Relaxed point defects in MgWO4 (P2/c)

Each is one defect in a periodic cell, named by the atoms that it adds and removes. Nearby atoms may have rearranged, and its site needn't be the most stable one. Unless it was free, the lattice is the bulk crystal's, which may come from another functional.

Mg in place of one O atom (Mg17O63W16, charge +1, atomic moments summing to 1 μB), loosely relaxed in r2SCAN:
96
Lattice="9.3696 -5.6866 0.0348 -9.3696 -5.6866 -0.0348 0.1232 -5.6866 -9.845" pbc="T T T"
O -3.257 -9.131 -9.522
O 1.444 -9.137 -9.515
O 1.272 -12.152 -9.419
O 6.109 -9.106 -9.437
O -3.392 -12.064 -9.342
O 5.934 -12.045 -9.327
O 1.242 -6.352 -9.312
W -2.212 -13.21 -8.609
W 2.466 -13.215 -8.624
Mg -4.52 -10.445 -8.554
Mg 0.098 -10.379 -8.57
Mg 4.777 -10.407 -8.569
W -2.28 -7.509 -8.612
W 2.437 -7.493 -8.584
Mg 9.322 -10.574 -8.437
O -5.723 -12.104 -7.86
O -1.007 -12.072 -7.885
O 3.674 -12.111 -7.89
O -5.959 -9.185 -7.771
O -1.081 -6.445 -7.797
O -1.218 -14.834 -7.674
O -1.259 -9.156 -7.692
O 3.443 -9.146 -7.676
O 1.385 -13.648 -7.146
O -3.305 -7.955 -7.063
O 1.394 -7.935 -7.059
O 6.136 -7.904 -7.011
O -3.465 -10.714 -6.858
O 1.236 -10.696 -6.885
O 5.893 -10.672 -6.852
O 1.203 -4.998 -6.873
Mg 0.081 -12.363 -6.167
W -6.957 -9.573 -6.18
Mg -4.605 -6.666 -6.164
W -2.268 -9.587 -6.147
W 2.419 -9.569 -6.132
W 7.091 -9.561 -6.103
Mg 0.077 -6.679 -6.12
Mg 4.767 -6.691 -6.116
O -5.761 -10.686 -5.453
O -1.063 -10.698 -5.422
O 3.621 -10.678 -5.397
O -1.081 -4.998 -5.408
O -5.963 -7.915 -5.288
O -1.246 -7.938 -5.234
O 3.38 -7.894 -5.24
O 8.123 -7.921 -5.177
O -3.279 -9.153 -4.587
O -7.983 -9.114 -4.647
O 1.386 -9.142 -4.578
O 6.071 -9.128 -4.56
O 1.202 -12.057 -4.432
O -3.494 -6.405 -4.431
O 5.875 -6.391 -4.398
O 1.172 -6.347 -4.434
Mg -4.675 -10.406 -3.753
Mg 0.058 -10.449 -3.741
Mg 4.768 -10.424 -3.695
W -6.968 -7.473 -3.711
W -2.262 -7.499 -3.713
W 2.358 -7.465 -3.693
Mg 0.042 -4.658 -3.726
W 7.089 -7.478 -3.65
O -5.777 -6.353 -2.955
O -1.085 -12.05 -2.93
O -1.102 -6.364 -2.947
O 3.549 -6.358 -2.945
O -5.968 -9.112 -2.804
O 3.465 -9.067 -2.828
O -1.296 -3.439 -2.768
O -1.246 -9.145 -2.735
O -3.332 -7.953 -2.145
O 1.313 -7.857 -2.133
O 6.043 -7.914 -2.102
O 1.366 -2.175 -2.136
O 5.745 -5.09 -1.995
O -3.523 -4.986 -1.964
O 1.156 -4.901 -2.002
O 1.231 -10.547 -1.896
W -2.564 -9.584 -1.287
Mg 0.001 -6.378 -1.251
W 2.67 -9.582 -1.217
Mg 0.064 -9.073 -1.201
Mg -4.634 -6.678 -1.212
Mg 4.689 -6.66 -1.227
W -2.344 -3.844 -1.232
W 2.377 -3.837 -1.212
Mg 0.008 -0.927 -1.194
O 3.534 -4.991 -0.472
O -1.125 -4.915 -0.452
O -1.076 -10.537 -0.449
O -5.747 -5.089 -0.366
O 3.443 -7.979 -0.332
O -1.243 -7.882 -0.331
O -1.343 -2.199 -0.299
O 3.352 -2.225 -0.296

Mg in place of one O atom (Mg17O63W16, charge -1, atomic moments summing to 2.8 μB), loosely relaxed in r2SCAN:
96
Lattice="9.3696 -5.6866 0.0348 -9.3696 -5.6866 -0.0348 0.1232 -5.6866 -9.845" pbc="T T T"
O -3.234 -9.129 -9.52
O 1.439 -9.143 -9.501
O 1.204 -12.149 -9.389
O 5.986 -12.031 -9.353
O 6.089 -9.119 -9.402
O -3.399 -12.066 -9.342
O 1.247 -6.361 -9.304
W 2.44 -13.298 -8.733
W -2.243 -13.232 -8.606
Mg 4.73 -10.483 -8.558
Mg -4.537 -10.439 -8.558
Mg 0.118 -10.441 -8.58
W -2.253 -7.5 -8.622
W 2.444 -7.497 -8.578
Mg 9.358 -10.552 -8.433
O 3.703 -12.162 -7.913
O -5.713 -12.112 -7.855
O -1.034 -12.102 -7.872
O -5.951 -9.197 -7.776
O -1.056 -6.443 -7.796
O -1.233 -14.844 -7.661
O -1.228 -9.171 -7.699
O 3.445 -9.15 -7.682
O 1.412 -13.668 -7.094
O -3.275 -7.947 -7.077
O 1.398 -7.939 -7.059
O 6.117 -7.903 -6.995
O -3.444 -10.703 -6.871
O 1.229 -10.699 -6.886
O 1.185 -5.018 -6.858
O 5.891 -10.682 -6.849
Mg 0.119 -12.392 -6.182
W -2.242 -9.584 -6.158
W -6.977 -9.532 -6.187
Mg -4.656 -6.687 -6.206
W 2.411 -9.572 -6.134
W 7.079 -9.573 -6.096
Mg 0.117 -6.667 -6.108
Mg 4.74 -6.662 -6.101
O -5.741 -10.668 -5.48
O -1.05 -10.694 -5.411
O 3.615 -10.682 -5.396
O -1.094 -5.002 -5.391
O -5.942 -7.926 -5.233
O -1.247 -7.922 -5.245
O 3.387 -7.908 -5.239
O 8.122 -7.925 -5.188
O -7.989 -9.116 -4.608
O -3.271 -9.146 -4.598
O 1.36 -9.142 -4.616
O 6.062 -9.136 -4.553
O 1.193 -12.072 -4.446
O -3.506 -6.402 -4.44
O 1.182 -6.397 -4.407
O 5.888 -6.391 -4.407
Mg -4.704 -10.378 -3.784
Mg 0.106 -10.458 -3.717
Mg 4.708 -10.401 -3.673
W -6.972 -7.474 -3.696
W -2.27 -7.486 -3.725
W 7.102 -7.479 -3.662
Mg 0.069 -4.697 -3.725
W 2.399 -7.511 -3.643
O -5.77 -6.357 -2.952
O 3.561 -6.322 -2.967
O -1.087 -12.049 -2.935
O -1.113 -6.357 -2.946
O -5.972 -9.103 -2.783
O 3.416 -9.054 -2.838
O -1.287 -3.449 -2.782
O -1.264 -9.132 -2.747
O -3.346 -7.928 -2.151
O 6.064 -7.903 -2.108
O 1.281 -7.833 -2.108
O 1.36 -2.178 -2.105
O 5.741 -5.053 -2.033
O -3.525 -4.969 -1.965
O 1.144 -4.912 -1.989
O 1.201 -10.535 -1.941
W -2.571 -9.566 -1.281
Mg 4.724 -6.608 -1.268
Mg 0.054 -9.103 -1.212
Mg -4.663 -6.649 -1.21
Mg 0.003 -6.4 -1.24
W -2.333 -3.837 -1.239
W 2.356 -3.836 -1.204
Mg 0.047 -0.856 -1.206
W 2.643 -9.502 -1.074
O 3.543 -4.97 -0.484
O -1.131 -4.925 -0.46
O -1.092 -10.536 -0.428
O 3.54 -7.873 -0.409
O -5.76 -5.111 -0.355
O -1.273 -7.895 -0.335
O -1.318 -2.194 -0.315
O 3.355 -2.231 -0.288

Mg in place of one W atom (Mg17O64W15, charge -4), loosely relaxed in r2SCAN:
96
Lattice="9.3696 -5.6866 0.0348 -9.3696 -5.6866 -0.0348 0.1232 -5.6866 -9.845" pbc="T T T"
O 1.387 -14.914 -9.531
O 1.175 -11.934 -9.456
O 6.102 -9.183 -9.487
O -3.223 -9.14 -9.543
O 1.429 -9.09 -9.505
O -3.448 -12.085 -9.382
O 5.993 -12.092 -9.369
O 1.242 -6.367 -9.346
Mg 0.194 -10.51 -8.664
Mg -4.58 -10.403 -8.668
Mg 0.112 -16.091 -8.58
W -2.259 -13.196 -8.612
Mg 2.451 -13.073 -8.606
W -2.208 -7.51 -8.636
W 2.452 -7.475 -8.607
Mg 4.709 -10.509 -8.549
O -5.708 -12.053 -7.903
O -1.018 -6.399 -7.867
O -1.088 -12.092 -7.846
O 3.733 -11.937 -7.76
O -1.243 -14.826 -7.705
O -5.857 -9.228 -7.718
O -1.199 -9.183 -7.726
O 3.473 -9.089 -7.708
O -3.221 -7.928 -7.08
O 1.421 -7.928 -7.083
O 6.077 -7.91 -7.018
O 1.397 -13.678 -6.87
O -3.435 -10.678 -6.918
O 1.199 -10.682 -6.872
O 5.965 -10.668 -6.85
O 1.207 -5.035 -6.884
W -6.979 -9.465 -6.312
Mg 0.142 -12.35 -6.167
W -2.237 -9.569 -6.173
W 2.463 -9.614 -6.191
Mg -4.683 -6.686 -6.232
W 7.108 -9.543 -6.104
Mg 0.135 -6.653 -6.144
Mg 4.688 -6.568 -6.115
O -1.048 -10.667 -5.395
O -5.779 -10.622 -5.416
O -1.058 -4.971 -5.398
O 3.636 -10.653 -5.335
O -1.25 -7.91 -5.251
O 3.43 -7.925 -5.281
O -1.262 -13.568 -5.241
O -5.901 -7.94 -5.201
O 1.382 -9.147 -4.689
O -3.279 -9.153 -4.622
O 6.073 -9.135 -4.558
O -3.486 -6.396 -4.457
O 1.426 -3.471 -4.494
O 1.189 -12.081 -4.405
O 1.187 -6.441 -4.428
O 5.88 -6.365 -4.424
Mg -4.727 -10.378 -3.737
Mg 0.136 -10.379 -3.666
W -7.009 -7.564 -3.717
W 2.419 -7.564 -3.684
W -2.296 -7.503 -3.701
W 7.074 -7.467 -3.666
Mg 0.1 -4.741 -3.723
Mg 4.679 -10.427 -3.647
O -5.777 -6.441 -2.976
O 3.591 -6.394 -2.963
O -1.101 -12.052 -2.944
O 3.352 -9.158 -2.876
O -1.104 -6.397 -2.948
O -1.311 -9.153 -2.781
O -1.293 -3.45 -2.81
O -5.973 -9.148 -2.715
O -3.341 -7.91 -2.152
O 1.31 -7.94 -2.202
O 6.041 -7.882 -2.127
O 1.349 -2.239 -2.086
O 1.188 -10.623 -1.987
O -3.533 -4.97 -2.005
O 1.143 -4.967 -2.035
O 5.827 -4.979 -1.973
Mg -4.726 -6.653 -1.259
W -2.328 -3.858 -1.265
Mg 0.091 -0.882 -1.253
W -2.353 -9.569 -1.23
Mg 0.093 -6.685 -1.171
Mg 4.637 -6.663 -1.199
W 2.316 -3.929 -1.177
W 2.387 -9.465 -1.091
O -1.156 -10.679 -0.485
O 3.382 -7.994 -0.499
O -5.799 -5.036 -0.518
O -1.186 -4.984 -0.518
O 3.581 -4.995 -0.495
O -1.297 -2.225 -0.351
O -1.37 -7.928 -0.323
O 3.358 -2.242 -0.285

W in place of one O atom (Mg16O63W17, charge +2), loosely relaxed in r2SCAN:
96
Lattice="9.3696 -5.6866 0.0348 -9.3696 -5.6866 -0.0348 0.1232 -5.6866 -9.845" pbc="T T T"
O -3.183 -9.081 -9.562
O 1.409 -9.139 -9.562
O 6.123 -9.142 -9.493
O 1.293 -14.846 -9.376
O -3.37 -12.067 -9.377
O 1.226 -12.041 -9.353
O 5.931 -12.061 -9.323
O 1.112 -6.301 -9.324
Mg -0.288 -16.03 -8.747
W -6.916 -10.745 -8.699
W -2.202 -13.184 -8.598
W 2.422 -13.104 -8.576
Mg -4.216 -10.379 -8.591
Mg 0.086 -10.384 -8.603
Mg 4.799 -10.389 -8.592
W 2.466 -7.606 -8.586
W -2.234 -7.484 -8.624
O -5.586 -12.068 -7.866
O -1.02 -12.057 -7.864
O -5.848 -9.188 -7.853
O 3.643 -12.038 -7.839
O -1.044 -6.355 -7.848
O -1.228 -14.782 -7.658
O -1.219 -9.121 -7.673
O 3.479 -9.135 -7.651
O -3.272 -7.941 -7.091
O 1.457 -13.62 -7.038
O 1.411 -7.881 -7.042
O 6.117 -7.937 -7.036
O 1.237 -10.677 -6.892
O 5.918 -10.671 -6.868
O -3.399 -10.719 -6.837
Mg -4.56 -6.632 -6.184
Mg 0.073 -12.348 -6.14
W -2.232 -9.564 -6.116
W 2.428 -9.587 -6.114
W 7.098 -9.568 -6.089
W -6.868 -9.501 -6.084
Mg -0.016 -6.792 -6.112
Mg 4.807 -6.702 -6.126
O -5.768 -10.741 -5.47
O -1.018 -5.011 -5.472
O -1.033 -10.673 -5.388
O 3.616 -10.698 -5.378
O -5.91 -7.934 -5.324
O -1.295 -7.943 -5.202
O 3.435 -7.937 -5.21
O 8.105 -7.924 -5.205
O 1.322 -3.561 -4.686
O 1.385 -9.165 -4.59
O 6.083 -9.152 -4.56
O -3.325 -9.141 -4.606
O 1.196 -6.415 -4.479
O 1.23 -12.124 -4.444
O -3.51 -6.372 -4.438
O 5.871 -6.384 -4.401
Mg -4.648 -10.435 -3.718
Mg 0.035 -10.386 -3.664
W -6.944 -7.492 -3.677
W -2.338 -7.493 -3.673
W 2.402 -7.515 -3.692
W 7.083 -7.476 -3.663
Mg 0.013 -4.783 -3.697
Mg 4.728 -10.378 -3.649
O -1.082 -12.05 -2.984
O -1.123 -6.385 -2.95
O -6.022 -9.161 -2.861
O -5.786 -6.366 -2.944
O 3.566 -6.394 -2.929
O 3.385 -9.152 -2.758
O -1.336 -9.129 -2.778
O -1.263 -3.444 -2.795
O 1.351 -2.217 -2.164
O -3.375 -7.904 -2.137
O 1.331 -7.94 -2.125
O 6.064 -7.903 -2.116
O -3.511 -4.972 -1.973
O 1.153 -5.005 -1.986
O 5.766 -4.985 -1.964
O 1.154 -10.682 -1.928
W -2.414 -9.557 -1.27
W -2.286 -3.866 -1.266
Mg -0.03 -0.979 -1.258
W 2.284 -9.495 -1.216
Mg -0.02 -6.673 -1.226
Mg 4.688 -6.679 -1.204
Mg -4.648 -6.62 -1.2
W 2.332 -3.893 -1.234
O -1.24 -10.742 -0.603
O -1.123 -4.99 -0.494
O 3.53 -4.98 -0.472
O -6.039 -7.893 -0.371
O -5.69 -4.929 -0.353
O -1.313 -7.969 -0.296
O 3.271 -7.907 -0.283
O -1.299 -2.223 -0.307

W in place of one O atom (Mg16O63W17, charge +4), loosely relaxed in r2SCAN:
96
Lattice="9.3696 -5.6866 0.0348 -9.3696 -5.6866 -0.0348 0.1232 -5.6866 -9.845" pbc="T T T"
O 1.402 -9.172 -9.568
O -3.199 -9.05 -9.588
O -3.262 -14.813 -9.537
O 1.435 -14.994 -9.387
O 1.225 -12.105 -9.347
O 5.925 -12.055 -9.335
O -3.442 -12.039 -9.336
O 1.102 -6.292 -9.27
Mg -0.298 -15.986 -8.781
W -2.234 -13.17 -8.599
W 2.429 -13.164 -8.588
W -6.87 -10.882 -8.579
Mg 0.063 -10.407 -8.598
Mg 4.816 -10.415 -8.604
W 2.437 -7.715 -8.598
W -2.235 -7.469 -8.637
Mg -4.154 -10.296 -8.536
O -1.04 -12.055 -7.867
O -1.061 -6.32 -7.875
O 3.637 -12.096 -7.847
O -5.807 -9.256 -7.805
O -1.242 -14.761 -7.667
O -5.664 -12.078 -7.74
O 3.46 -9.19 -7.656
O -1.212 -9.115 -7.68
O 1.451 -13.682 -7.057
O -3.264 -7.954 -7.106
O 1.392 -7.879 -7.041
O 6.098 -7.936 -7.038
O 1.234 -10.691 -6.879
O 5.905 -10.672 -6.871
O -3.382 -10.732 -6.806
Mg -0.071 -6.764 -6.163
Mg -4.528 -6.647 -6.202
Mg 0.058 -12.374 -6.14
W -2.205 -9.562 -6.116
W 2.429 -9.617 -6.112
W 7.089 -9.563 -6.102
Mg 4.87 -6.679 -6.079
W -6.837 -9.438 -6.024
O -1.025 -5.003 -5.487
O -5.769 -10.719 -5.432
O -1.011 -10.677 -5.391
O 3.614 -10.707 -5.37
O -5.899 -7.917 -5.308
O -1.265 -7.951 -5.201
O 3.424 -7.902 -5.25
O 8.1 -7.925 -5.205
O 1.32 -3.54 -4.663
O -3.305 -9.13 -4.613
O 6.079 -9.14 -4.57
O 1.197 -6.329 -4.559
O 1.416 -9.143 -4.55
O -3.494 -6.383 -4.451
O 1.242 -12.122 -4.444
O 5.874 -6.367 -4.364
W 2.356 -7.447 -3.812
Mg -4.613 -10.406 -3.716
Mg 0.01 -10.388 -3.664
Mg 4.821 -10.443 -3.686
W -2.317 -7.5 -3.681
W 7.093 -7.473 -3.658
Mg -0.029 -4.751 -3.708
W -6.951 -7.465 -3.633
O -1.063 -12.054 -2.98
O -1.108 -6.379 -2.963
O -6.025 -9.154 -2.862
O 3.528 -6.436 -2.937
O -5.785 -6.342 -2.915
O 3.461 -9.206 -2.77
O -1.324 -9.12 -2.772
O -1.272 -3.443 -2.792
O -3.366 -7.905 -2.148
O 1.319 -7.927 -2.147
O 6.064 -7.909 -2.12
O 1.359 -2.196 -2.127
O 1.152 -5.025 -2.005
O 5.756 -4.979 -1.961
O 1.192 -10.653 -1.925
O -3.542 -4.976 -1.942
W 2.321 -9.371 -1.398
W -2.423 -9.549 -1.271
W -2.296 -3.861 -1.267
W 2.325 -3.919 -1.261
Mg 4.715 -6.667 -1.222
Mg -4.617 -6.646 -1.207
Mg -0.071 -6.641 -1.213
Mg -0.047 -0.961 -1.24
O -1.24 -10.735 -0.62
O -1.135 -4.99 -0.49
O 3.522 -4.981 -0.481
O -1.321 -7.964 -0.282
O -6.032 -7.872 -0.346
O 3.273 -7.911 -0.33
O -5.889 -4.861 -0.295
O -1.295 -2.227 -0.307

W in place of one O atom (Mg16O63W17, charge +6), loosely relaxed in r2SCAN:
96
Lattice="9.3696 -5.6866 0.0348 -9.3696 -5.6866 -0.0348 0.1232 -5.6866 -9.845" pbc="T T T"
O -3.162 -14.868 -9.525
O -3.346 -9.081 -9.544
O 1.487 -9.106 -9.537
O -3.222 -12.186 -9.41
O 1.341 -12.118 -9.41
O 5.914 -12.027 -9.357
O 1.306 -6.285 -9.406
Mg 4.763 -10.433 -8.578
W -2.313 -7.496 -8.605
W 2.472 -7.452 -8.609
W -2.075 -13.189 -8.511
Mg -4.54 -10.388 -8.527
Mg 0.109 -10.238 -8.549
W 2.355 -13.183 -8.406
Mg -0.021 -4.951 -8.426
O 3.664 -12.102 -7.893
O -0.937 -11.997 -7.877
O -5.69 -12.107 -7.843
O -1.099 -6.436 -7.808
O -1.179 -14.847 -7.716
O -5.977 -9.097 -7.72
O -1.295 -9.114 -7.689
O 3.475 -9.148 -7.684
O 1.43 -7.92 -7.091
O 1.313 -13.539 -6.996
O -3.328 -7.936 -7.038
O 6.211 -7.861 -7.028
O -3.482 -10.695 -6.872
O 1.257 -10.687 -6.88
O 5.916 -10.651 -6.868
O 1.241 -4.948 -6.864
W -2.311 -9.553 -6.172
W 2.458 -9.573 -6.179
Mg 0.095 -6.68 -6.153
Mg -4.598 -6.635 -6.158
Mg 0.012 -12.295 -6.107
W -6.93 -9.573 -6.106
W 7.119 -9.574 -6.097
Mg 4.833 -6.656 -6.133
O -1.095 -10.677 -5.48
O -5.748 -10.686 -5.409
O 3.635 -10.658 -5.372
O -1.064 -5.007 -5.408
O 3.457 -7.858 -5.266
O -5.928 -7.884 -5.213
O -1.211 -7.895 -5.222
O 8.123 -7.925 -5.182
O -7.943 -9.083 -4.597
O 1.447 -9.107 -4.558
O 6.079 -9.125 -4.599
O -3.214 -9.124 -4.528
O 1.239 -6.273 -4.498
O 1.204 -12.078 -4.447
O -3.498 -6.39 -4.404
O 5.853 -6.373 -4.378
Mg -0.007 -10.481 -3.884
Mg -4.646 -10.35 -3.752
W -2.225 -7.451 -3.761
W 2.393 -7.437 -3.847
Mg 4.852 -10.399 -3.721
W 7.071 -7.48 -3.665
W -6.98 -7.449 -3.693
Mg 0.031 -4.594 -3.711
O -1.139 -12.03 -2.944
O 3.513 -6.436 -2.878
O -1.116 -6.336 -2.93
O -5.889 -9.009 -2.766
O -1.106 -9.133 -2.684
O 3.494 -9.06 -2.679
O -5.97 -6.083 -2.75
O -1.318 -3.415 -2.744
O 1.072 -7.759 -2.294
O 1 -10.721 -2.154
O 1.379 -2.193 -2.158
O -3.214 -7.979 -2.083
O 6.016 -7.915 -2.113
O -3.523 -5.01 -1.969
O 5.85 -5.018 -2.005
O 1.201 -4.87 -2.03
W 2.738 -10.157 -1.505
W -2.507 -9.523 -1.254
W 0.396 -9.08 -1.278
Mg 4.795 -6.575 -1.293
Mg -4.552 -6.728 -1.169
Mg -0.017 -6.218 -1.204
W -2.388 -3.831 -1.226
W 2.425 -3.846 -1.203
Mg -0.045 -1.102 -1.249
O -0.923 -10.45 -0.51
O 3.573 -5.043 -0.507
O -1.158 -4.854 -0.399
O -0.961 -7.953 -0.295
O -5.631 -5.232 -0.286
O 3.413 -2.258 -0.275
O -1.386 -2.188 -0.275
O 2.025 -8.851 -0.071

W in place of one O atom (Mg16O63W17, charge +8), loosely relaxed in r2SCAN:
96
Lattice="9.3696 -5.6866 0.0348 -9.3696 -5.6866 -0.0348 0.1232 -5.6866 -9.845" pbc="T T T"
O -3.164 -14.842 -9.547
O -3.259 -12.168 -9.465
O 1.39 -9.119 -9.546
O 1.23 -14.579 -9.366
O -3.367 -9.047 -9.431
O 5.867 -11.991 -9.336
O 1.247 -6.343 -9.32
Mg -4.375 -10.635 -8.562
Mg 4.697 -10.381 -8.618
W 2.469 -7.451 -8.578
Mg 0.066 -16.214 -8.453
W -2.1 -13.155 -8.519
Mg -0.012 -10.103 -8.528
W -2.409 -7.419 -8.499
W 2.705 -13.664 -8.385
O 3.597 -12.185 -8.061
O -0.868 -11.997 -7.978
O -1.116 -6.356 -7.857
O -1.204 -14.784 -7.767
O -5.7 -12.122 -7.781
O 3.408 -9.151 -7.707
O -5.735 -9.264 -7.636
O -1.352 -9.037 -7.642
O -3.163 -13.455 -7.073
O 1.369 -7.941 -7.099
O 1.521 -13.572 -7.028
O 1.206 -10.706 -6.968
O -3.374 -7.848 -6.974
O 5.871 -10.576 -6.891
O -3.445 -10.694 -6.84
O 1.267 -4.899 -6.825
Mg 0.116 -12.315 -6.157
W 2.352 -9.568 -6.222
Mg 0.068 -6.67 -6.176
Mg -4.7 -6.585 -6.167
W -2.281 -9.569 -6.111
W 7.105 -9.525 -6.136
Mg 4.823 -6.613 -6.076
W -7 -9.573 -5.895
O -1.053 -10.675 -5.458
O 3.566 -10.665 -5.476
O -1.098 -4.979 -5.468
O 3.387 -7.79 -5.367
O -5.778 -10.707 -5.313
O -1.208 -13.569 -5.236
O -5.966 -7.913 -5.192
O -1.266 -7.873 -5.239
O 1.379 -9.087 -4.597
O 6.099 -9.033 -4.633
O -3.241 -9.135 -4.499
O -3.573 -6.345 -4.455
O 1.138 -6.31 -4.464
O 1.25 -12.05 -4.403
O 5.921 -6.306 -4.372
O 1.351 -3.433 -4.45
Mg 4.817 -10.323 -3.931
W 2.407 -7.432 -3.902
Mg 0.084 -10.484 -3.847
W -2.336 -7.437 -3.826
Mg -4.679 -10.371 -3.68
W 7.129 -7.416 -3.679
Mg -0.063 -4.65 -3.733
W -6.921 -7.381 -3.593
O 3.482 -9.04 -3.095
O -1.257 -6.278 -3.01
O -1.031 -12.031 -2.911
O 3.494 -6.403 -2.931
O -5.833 -6.128 -2.797
O -1.032 -9.136 -2.664
O -5.942 -9.019 -2.735
O -1.415 -3.46 -2.749
O -3.225 -8.011 -2.131
O 6.032 -7.778 -2.111
O 1.157 -7.641 -2.088
O 1.383 -2.119 -2.099
O 1.074 -4.874 -1.994
O 5.788 -5.05 -1.946
O -4.022 -4.612 -1.857
O 1.509 -10.276 -1.791
W 3.441 -9.858 -1.451
Mg -0.277 -6.148 -1.364
W -2.525 -9.559 -1.271
W 0.315 -8.946 -1.21
Mg -4.644 -6.894 -1.164
Mg 4.618 -6.632 -1.23
W 2.326 -3.861 -1.19
W -2.416 -3.611 -1.159
Mg -0.024 -1.073 -1.128
O -0.934 -10.453 -0.57
O 3.443 -5.08 -0.493
O 3.408 -8.314 -0.445
O -1.077 -7.828 -0.423
O -1.286 -4.816 -0.426
O -1.458 -2.184 -0.278
O -5.776 -5.387 -0.201
O 3.379 -2.347 -0.229

W in place of one O atom (Mg16O63W17, charge -2), loosely relaxed in r2SCAN:
96
Lattice="9.3696 -5.6866 0.0348 -9.3696 -5.6866 -0.0348 0.1232 -5.6866 -9.845" pbc="T T T"
O -3.165 -14.829 -9.472
O 1.184 -12.278 -9.55
O 1.454 -9.183 -9.512
O -3.231 -9.122 -9.525
O -3.464 -12.088 -9.323
O 5.994 -12.035 -9.331
O 1.224 -6.408 -9.301
W 2.463 -13.537 -8.719
W -2.241 -13.244 -8.556
Mg -4.557 -10.485 -8.629
Mg 0.138 -10.5 -8.625
Mg 4.702 -10.498 -8.578
W -2.235 -7.503 -8.615
W 2.455 -7.515 -8.582
Mg 0.068 -4.901 -8.351
O 3.583 -12.069 -7.953
O -0.98 -12.106 -7.904
O -5.747 -12.107 -7.833
O -1.044 -6.433 -7.786
O -5.891 -9.255 -7.705
O -1.227 -9.183 -7.738
O 3.446 -9.132 -7.683
O -1.22 -14.814 -7.585
O -3.286 -7.955 -7.101
O 1.387 -7.951 -7.068
O 6.093 -7.918 -6.953
O 1.498 -13.681 -6.938
O -3.452 -10.721 -6.906
O 1.219 -10.697 -6.91
O 5.859 -10.684 -6.882
O 1.24 -5.064 -6.761
Mg -4.735 -6.679 -6.304
Mg 0.127 -12.404 -6.191
W -2.249 -9.606 -6.193
W 2.391 -9.576 -6.149
W 7.031 -9.594 -6.073
W -6.966 -9.538 -6.119
Mg 0.125 -6.706 -6.071
Mg 4.742 -6.639 -6.092
O -5.716 -10.651 -5.396
O -1.055 -10.705 -5.426
O 3.595 -10.669 -5.395
O -1.089 -5.004 -5.41
O -1.265 -7.932 -5.313
O 3.375 -7.878 -5.256
O -5.906 -7.931 -5.19
O 8.125 -7.915 -5.154
O -3.287 -9.162 -4.661
O 1.347 -9.146 -4.629
O 1.211 -12.102 -4.472
O 6.053 -9.131 -4.517
O -3.545 -6.404 -4.528
O 1.406 -3.451 -4.522
O 1.174 -6.432 -4.371
O 5.889 -6.373 -4.383
W -2.307 -7.483 -3.806
Mg 0.039 -4.68 -3.764
Mg -4.64 -10.393 -3.707
Mg 0.074 -10.41 -3.685
Mg 4.715 -10.429 -3.69
W -6.952 -7.457 -3.684
W 2.426 -7.544 -3.638
W 7.116 -7.461 -3.648
O -5.728 -6.37 -2.951
O -1.168 -6.3 -3.049
O -1.096 -12.015 -2.899
O -1.288 -9.09 -2.878
O 3.408 -9.101 -2.91
O 3.586 -6.365 -2.918
O -5.948 -9.113 -2.777
O -1.284 -3.418 -2.783
O -3.387 -7.95 -2.255
O 1.298 -10.769 -2.113
O 1.266 -7.872 -2.066
O 6.056 -7.892 -2.095
O 1.387 -2.199 -2.103
O -3.522 -4.973 -1.972
O 1.148 -4.899 -2.045
O 5.845 -5.009 -1.911
Mg -0.101 -6.286 -1.401
W -2.412 -9.433 -1.334
W 2.439 -9.585 -1.211
Mg -4.657 -6.632 -1.191
Mg 4.712 -6.641 -1.197
W 2.368 -3.858 -1.22
W -2.367 -3.806 -1.249
Mg 0.106 -0.844 -1.23
O -1.457 -7.656 -0.535
O 3.554 -4.995 -0.516
O -1.123 -4.86 -0.479
O -0.84 -10.2 -0.411
O 3.562 -8.027 -0.382
O -5.853 -5.104 -0.393
O 3.365 -2.255 -0.284
O -1.313 -2.139 -0.324
W 0.436 -8.539 -0.221
